Relaxed structures: Fm-3m Cu(111) on Fd-3m Ge(111)

7 cells of Cu(111) on 3 of Ge(111), with [2-31] along [1-21]; the film is strained by +3.8% and +3.8% in the plane and −2.5% along its normal. The learned potential PET-MAD placed the film on the substrate, for up to three pairs of terminations. DFT then relaxed up to 6 Å on each side of the interface, with the rest of the substrate held and the rest of the film rigid, and the same atoms of each slab alone.

The interface (Cu42Ge42H3), relaxed in r2SCAN+rVV10:
87
Lattice="0 6.9296 0 -6.0012 -3.4648 0 0 0 48" pbc="T T F"
H -5.991 1.156 6.967
H -1.99 1.156 6.967
H -3.99 4.621 6.967
Ge -5.992 1.157 8.509
Ge -1.992 1.157 8.509
Ge -3.992 4.622 8.509
Ge -5.993 -1.153 9.288
Ge -3.993 2.312 9.288
Ge -1.992 5.776 9.288
Ge -5.994 -1.154 11.733
Ge -3.993 2.311 11.733
Ge -1.993 5.775 11.733
Ge -3.994 0.001 12.555
Ge -5.994 3.465 12.555
Ge -1.993 3.465 12.555
Ge -4.001 0 15.004
Ge 0 0 15.004
Ge -2 3.465 15.004
Ge -4.001 -2.31 15.821
Ge -2 1.155 15.821
Ge 0 4.62 15.821
Ge -4.001 -2.31 18.271
Ge -2 1.155 18.271
Ge 0 4.62 18.271
Ge -2 -1.155 19.087
Ge -4.001 2.31 19.087
Ge 0 2.31 19.087
Ge -2 -1.155 21.537
Ge -4.001 2.31 21.537
Ge 0 2.31 21.537
Ge -4.001 0 22.354
Ge 0 0 22.354
Ge -2 3.465 22.354
Ge -3.985 0.003 24.808
Ge -0.012 0.013 24.809
Ge -2.006 3.449 24.809
Ge -4.001 -2.31 25.608
Ge 0 4.62 25.567
Ge -2.001 1.154 25.686
Ge -0.007 4.625 28.006
Ge -4.004 -2.301 28.073
Ge -2.006 1.164 28.2
Ge -5.949 -1.098 28.979
Ge -4.085 2.339 28.981
Ge -1.984 5.71 28.989
Cu -5.969 1.281 31.007
Cu -4.309 -0.72 31.073
Cu -5.095 3.714 31.064
Cu -2.522 4.276 31.079
Cu -1.713 -0.224 31.152
Cu -3.403 1.783 31.179
Cu -0.816 2.25 31.18
Cu -3.979 -2.197 33.086
Cu -5.671 -0.178 33.104
Cu -3.132 0.274 33.103
Cu -0.545 0.756 33.102
Cu -4.87 2.266 33.103
Cu -2.253 2.768 33.108
Cu -1.383 5.202 33.103
Cu -5.403 -1.692 35.086
Cu -2.825 -1.21 35.087
Cu -4.536 0.784 35.101
Cu -1.973 1.27 35.099
Cu -3.693 3.248 35.089
Cu -1.113 3.738 35.105
Cu -0.266 6.222 35.104
Cu -4.259 -0.706 37.091
Cu -1.687 -0.211 37.091
Cu -5.973 1.274 37.091
Cu -3.401 1.769 37.091
Cu -0.829 2.264 37.091
Cu -5.116 3.749 37.091
Cu -2.544 4.244 37.091
Cu -3.967 -2.191 39.079
Cu -5.682 -0.211 39.079
Cu -3.11 0.284 39.079
Cu -0.538 0.779 39.079
Cu -4.824 2.264 39.079
Cu -2.252 2.759 39.079
Cu -1.395 5.234 39.079
Cu -5.397 -1.696 41.049
Cu -2.825 -1.2 41.049
Cu -4.539 0.779 41.049
Cu -1.967 1.274 41.049
Cu -3.682 3.254 41.049
Cu -1.11 3.749 41.049
Cu -0.253 6.224 41.049

The strained slab of Fm-3m Cu(111) alone (Cu42), relaxed in r2SCAN+rVV10:
42
Lattice="0 6.9296 0 -6.0012 -3.4648 0 0 0 23.04" pbc="T T F"
Cu -4.26 -0.711 6.57
Cu -1.689 -0.216 6.57
Cu -5.975 1.27 6.569
Cu -3.403 1.766 6.57
Cu -0.829 2.26 6.57
Cu -5.116 3.744 6.57
Cu -2.545 4.24 6.57
Cu -3.974 -2.194 8.541
Cu -5.689 -0.213 8.541
Cu -3.117 0.28 8.54
Cu -0.545 0.777 8.54
Cu -4.832 2.261 8.541
Cu -2.26 2.756 8.54
Cu -1.403 5.231 8.541
Cu -5.404 -1.697 10.528
Cu -2.833 -1.202 10.528
Cu -4.546 0.778 10.528
Cu -1.975 1.273 10.527
Cu -3.689 3.253 10.528
Cu -1.118 3.747 10.528
Cu -0.261 6.223 10.529
Cu -4.262 -0.706 12.513
Cu -1.69 -0.211 12.513
Cu -5.976 1.274 12.513
Cu -3.405 1.769 12.513
Cu -0.833 2.264 12.513
Cu -5.119 3.749 12.513
Cu -2.547 4.244 12.513
Cu -3.97 -2.191 14.5
Cu -5.685 -0.211 14.5
Cu -3.113 0.284 14.5
Cu -0.541 0.779 14.5
Cu -4.827 2.264 14.5
Cu -2.255 2.759 14.5
Cu -1.398 5.234 14.5
Cu -5.4 -1.695 16.471
Cu -2.828 -1.2 16.471
Cu -4.543 0.779 16.471
Cu -1.971 1.274 16.471
Cu -3.685 3.254 16.471
Cu -1.113 3.749 16.471
Cu -0.256 6.224 16.471
